Relaxed structures: P-4m2 InGaAs2(100) [zincblende (110)] on P42/mnm MgF2(110)

3 cells of InGaAs2(100) on 4 of MgF2(110), with [001] along [001]; the film is strained by +4.7% and +2.1% in the plane and −1.6% along its normal. The learned potential PET-MAD placed the film on the substrate, for up to three pairs of terminations. DFT then relaxed up to 6 Å on each side of the interface, with the rest of the substrate held and the rest of the film rigid, and the same atoms of each slab alone.

The strained slab of P-4m2 InGaAs2(100) [zincblende (110)] alone (36 As, 18 Ga and 18 In atoms), relaxed in r2SCAN+rVV10:
72
Lattice="6.0533 0 0 0 12.9721 0 0 0 35.84" pbc="T T F"
As 3.851 4.294 6.555
As 3.85 8.618 6.554
As 3.851 12.942 6.555
In 5.198 2.132 7.164
In 5.197 6.457 7.164
In 5.198 10.78 7.163
As 1.259 2.133 8.691
Ga 2.62 4.296 8.685
As 1.258 6.457 8.69
Ga 2.62 8.619 8.684
As 1.259 10.781 8.69
Ga 2.62 12.943 8.685
In 5.617 2.135 10.763
As 4.022 4.296 10.761
In 5.617 6.459 10.763
As 4.022 8.621 10.76
In 5.617 10.783 10.763
As 4.022 12.944 10.761
As 1.244 2.138 12.791
Ga 2.606 4.3 12.791
As 1.244 6.463 12.791
Ga 2.606 8.624 12.791
As 1.244 10.787 12.791
Ga 2.606 12.948 12.791
In 5.617 2.12 14.822
As 4.041 4.283 14.822
In 5.617 6.444 14.822
As 4.041 8.607 14.822
In 5.617 10.768 14.822
As 4.041 12.931 14.822
As 1.244 2.138 16.852
Ga 2.606 4.3 16.853
As 1.244 6.463 16.852
Ga 2.606 8.624 16.853
As 1.244 10.787 16.852
Ga 2.606 12.948 16.853
In 5.617 2.12 18.884
As 4.041 4.283 18.883
In 5.617 6.444 18.884
As 4.041 8.607 18.883
In 5.617 10.768 18.884
As 4.041 12.931 18.883
As 1.244 2.138 20.914
Ga 2.606 4.3 20.914
As 1.244 6.463 20.914
Ga 2.606 8.624 20.914
As 1.244 10.787 20.914
Ga 2.606 12.948 20.914
In 5.617 2.12 22.945
As 4.041 4.283 22.945
In 5.617 6.444 22.945
As 4.041 8.607 22.945
In 5.617 10.768 22.945
As 4.041 12.931 22.945
As 1.217 2.126 25.005
Ga 2.592 4.288 24.954
As 1.217 6.45 25.005
Ga 2.592 8.613 24.954
As 1.217 10.774 25.005
Ga 2.592 12.937 24.954
As 4.064 4.285 26.974
As 4.064 8.609 26.974
As 4.064 12.933 26.974
In 5.637 2.123 27.127
In 5.637 6.447 27.127
In 5.637 10.771 27.127
Ga 2.209 4.284 28.572
Ga 2.209 8.608 28.572
Ga 2.209 12.932 28.572
As 1.127 2.119 29.303
As 1.127 6.443 29.303
As 1.127 10.767 29.303

The interface (36 As, 96 F, 18 Ga, 18 In and 48 Mg atoms), relaxed in r2SCAN+rVV10:
216
Lattice="6.0533 0 0 0 12.9721 0 0 0 57.6" pbc="T T F"
F 3.024 0.006 7.165
F 6.051 0.006 7.165
F 3.024 6.492 7.165
F 6.051 6.492 7.165
Mg 1.512 0.001 8.316
Mg 4.538 0.001 8.316
Mg 1.512 6.487 8.316
Mg 4.538 6.487 8.316
F 1.515 2.018 8.364
F 4.542 2.018 8.364
F 1.515 4.469 8.352
F 4.542 4.469 8.352
F 1.515 8.504 8.364
F 4.542 8.504 8.364
F 1.515 10.955 8.352
F 4.542 10.955 8.352
Mg 0.002 3.244 8.571
Mg 3.028 3.244 8.571
Mg 0.002 9.73 8.571
Mg 3.028 9.73 8.571
F 3.025 6.482 9.722
F 6.051 6.482 9.722
F 3.025 12.968 9.722
F 6.051 12.968 9.722
F 0 3.248 10.478
F 3.027 3.248 10.478
F 0 9.734 10.478
F 3.027 9.734 10.478
Mg 0 0 11.695
Mg 3.027 0 11.695
F 1.514 1.288 11.727
F 4.54 1.288 11.727
F 1.514 5.201 11.733
F 4.541 5.201 11.733
Mg 0 6.486 11.695
Mg 3.027 6.486 11.695
F 1.514 7.774 11.727
F 4.54 7.774 11.727
F 1.514 11.687 11.733
F 4.541 11.687 11.733
Mg 1.513 3.245 11.775
Mg 4.54 3.245 11.775
Mg 1.513 9.731 11.775
Mg 4.54 9.731 11.775
F 0 3.243 13.025
F 3.027 3.243 13.025
F 0 9.729 13.025
F 3.027 9.729 13.025
F 0 0 13.709
F 3.027 0 13.709
F 0 6.486 13.709
F 3.027 6.486 13.709
Mg 1.513 0 14.989
Mg 4.54 0 14.989
F 1.513 1.963 14.989
F 4.54 1.963 14.989
Mg 0 3.243 14.989
Mg 3.027 3.243 14.989
F 1.513 4.523 14.989
F 4.54 4.523 14.989
Mg 1.513 6.486 14.989
Mg 4.54 6.486 14.989
F 1.513 8.45 14.989
F 4.54 8.45 14.989
Mg 0 9.729 14.989
Mg 3.027 9.729 14.989
F 1.513 11.009 14.989
F 4.54 11.009 14.989
F 0 0 16.268
F 3.027 0 16.268
F 0 6.486 16.268
F 3.027 6.486 16.268
F 0 3.243 16.952
F 3.027 3.243 16.952
F 0 9.729 16.952
F 3.027 9.729 16.952
Mg 0 0 18.232
Mg 3.027 0 18.232
F 1.513 1.28 18.232
F 4.54 1.28 18.232
Mg 1.513 3.243 18.232
Mg 4.54 3.243 18.232
F 1.513 5.206 18.232
F 4.54 5.206 18.232
Mg 0 6.486 18.232
Mg 3.027 6.486 18.232
F 1.513 7.766 18.232
F 4.54 7.766 18.232
Mg 1.513 9.729 18.232
Mg 4.54 9.729 18.232
F 1.513 11.693 18.232
F 4.54 11.693 18.232
F 0 3.243 19.512
F 3.027 3.243 19.512
F 0 9.729 19.512
F 3.027 9.729 19.512
F 0 0 20.195
F 3.027 0 20.195
F 0 6.486 20.195
F 3.027 6.486 20.195
Mg 1.525 0.001 21.456
Mg 4.527 0.001 21.481
F 1.511 1.973 21.491
F 4.537 1.975 21.506
Mg 0 3.247 21.513
Mg 3.021 3.251 21.502
F 1.506 4.537 21.467
F 4.542 4.536 21.492
Mg 1.519 6.487 21.454
Mg 4.535 6.487 21.477
F 1.506 8.437 21.467
F 4.541 8.437 21.492
Mg 0 9.726 21.513
Mg 3.021 9.722 21.502
F 1.51 11.001 21.492
F 4.537 11 21.507
F 0.018 0.003 22.687
F 3.004 0.002 22.763
F 0.023 6.489 22.762
F 3.003 6.488 22.81
F 0.017 3.324 23.515
F 2.989 3.344 23.462
F 0.015 9.649 23.515
F 2.99 9.63 23.463
Mg 6.039 0.003 24.59
F 4.569 1.263 24.556
F 4.57 11.716 24.556
F 1.479 1.222 24.742
Mg 0.01 6.489 24.671
F 1.479 11.756 24.735
Mg 3.049 0.002 24.777
Mg 4.511 3.21 24.794
F 4.567 5.229 24.794
Mg 3.037 6.488 24.774
F 4.566 7.748 24.801
Mg 4.511 9.768 24.797
Mg 1.503 3.19 24.858
Mg 1.502 9.789 24.857
F 1.498 5.232 24.979
F 1.499 7.745 24.981
F 3.018 2.919 25.949
F 3.016 10.069 25.947
F 6.021 2.946 26.111
F 6.022 10.037 26.11
As 4.182 0.011 27.545
As 4.109 4.587 27.895
As 4.108 8.412 27.9
Ga 5.264 2.349 28.104
Ga 5.262 10.647 28.11
Ga 5.286 6.499 28.777
In 2.609 0.013 29.722
As 0.982 2.162 29.873
As 0.982 10.838 29.876
In 2.561 4.303 29.981
In 2.56 8.698 29.985
As 1.113 6.5 30.224
As 4.198 0.017 31.901
Ga 5.625 2.142 31.969
As 4.253 4.299 32.013
As 4.254 8.705 32.015
Ga 5.624 10.864 31.97
Ga 5.545 6.502 32.091
In 2.566 0.014 34.028
As 0.99 2.177 34.027
In 2.566 4.338 34.028
As 0.99 6.501 34.027
In 2.566 8.662 34.028
As 0.99 10.825 34.027
As 4.246 0.033 36.058
Ga 5.608 2.194 36.058
As 4.246 4.357 36.058
Ga 5.608 6.518 36.058
As 4.246 8.681 36.058
Ga 5.608 10.842 36.058
In 2.566 0.014 38.089
As 0.99 2.177 38.089
In 2.566 4.338 38.089
As 0.99 6.501 38.089
In 2.566 8.662 38.089
As 0.99 10.825 38.089
As 4.246 0.033 40.119
Ga 5.608 2.194 40.12
As 4.246 4.357 40.119
Ga 5.608 6.518 40.12
As 4.246 8.681 40.119
Ga 5.608 10.842 40.12
In 2.566 0.014 42.151
As 0.99 2.177 42.15
In 2.566 4.338 42.151
As 0.99 6.501 42.15
In 2.566 8.662 42.151
As 0.99 10.825 42.15
As 4.246 0.033 44.181
Ga 5.608 2.194 44.181
As 4.246 4.357 44.181
Ga 5.608 6.518 44.181
As 4.246 8.681 44.181
Ga 5.608 10.842 44.181
In 2.558 0.032 46.199
As 0.964 2.194 46.218
In 2.558 4.356 46.199
As 0.964 6.519 46.218
In 2.558 8.68 46.199
As 0.964 10.842 46.218
As 4.256 0.03 48.272
Ga 5.61 2.192 48.294
As 4.256 4.354 48.272
Ga 5.61 6.516 48.294
As 4.256 8.678 48.272
Ga 5.61 10.841 48.294
In 2.144 0.027 49.813
In 2.144 4.351 49.813
In 2.144 8.675 49.813
As 0.794 2.187 50.431
As 0.794 6.511 50.431
As 0.794 10.835 50.431

The strained slab of P-4m2 InGaAs2(100) [zincblende (110)] alone (36 As, 18 Ga and 18 In atoms), relaxed in r2SCAN+rVV10:
72
Lattice="6.0533 0 0 0 12.9721 0 0 0 35.84" pbc="T T F"
As 4.107 0.021 6.544
As 4.107 4.346 6.544
As 4.106 8.67 6.543
Ga 5.17 2.184 7.294
Ga 5.17 6.508 7.294
Ga 5.17 10.831 7.294
In 2.563 0.022 8.718
In 2.563 4.346 8.718
In 2.562 8.67 8.717
As 0.994 2.184 8.873
As 0.994 6.508 8.873
As 0.994 10.832 8.873
As 4.2 0.023 10.831
As 4.2 4.348 10.831
As 4.2 8.671 10.83
Ga 5.569 2.186 10.891
Ga 5.569 6.51 10.891
Ga 5.569 10.834 10.891
In 2.543 0.019 12.896
As 0.967 2.182 12.895
In 2.543 4.343 12.896
As 0.967 6.506 12.895
In 2.543 8.667 12.896
As 0.967 10.83 12.895
As 4.223 0.038 14.926
Ga 5.585 2.199 14.926
As 4.223 4.362 14.926
Ga 5.585 6.523 14.926
As 4.223 8.686 14.926
Ga 5.585 10.847 14.926
In 2.543 0.019 16.957
As 0.967 2.182 16.956
In 2.543 4.343 16.957
As 0.967 6.506 16.956
In 2.543 8.667 16.957
As 0.967 10.83 16.956
As 4.223 0.038 18.987
Ga 5.585 2.199 18.988
As 4.223 4.362 18.987
Ga 5.585 6.523 18.988
As 4.223 8.686 18.987
Ga 5.585 10.847 18.988
In 2.543 0.019 21.019
As 0.967 2.182 21.018
In 2.543 4.343 21.019
As 0.967 6.506 21.018
In 2.543 8.667 21.019
As 0.967 10.83 21.018
As 4.223 0.038 23.049
Ga 5.585 2.199 23.049
As 4.223 4.362 23.049
Ga 5.585 6.523 23.049
As 4.223 8.686 23.049
Ga 5.585 10.847 23.049
In 2.535 0.037 25.067
As 0.941 2.199 25.086
In 2.535 4.361 25.067
As 0.941 6.523 25.086
In 2.535 8.685 25.067
As 0.941 10.847 25.086
As 4.233 0.035 27.14
As 4.233 4.359 27.14
As 4.233 8.683 27.14
Ga 5.587 2.197 27.161
Ga 5.587 6.521 27.161
Ga 5.587 10.845 27.161
In 2.122 0.032 28.681
In 2.122 4.356 28.681
In 2.122 8.68 28.681
As 0.771 2.192 29.299
As 0.771 6.516 29.299
As 0.771 10.84 29.299
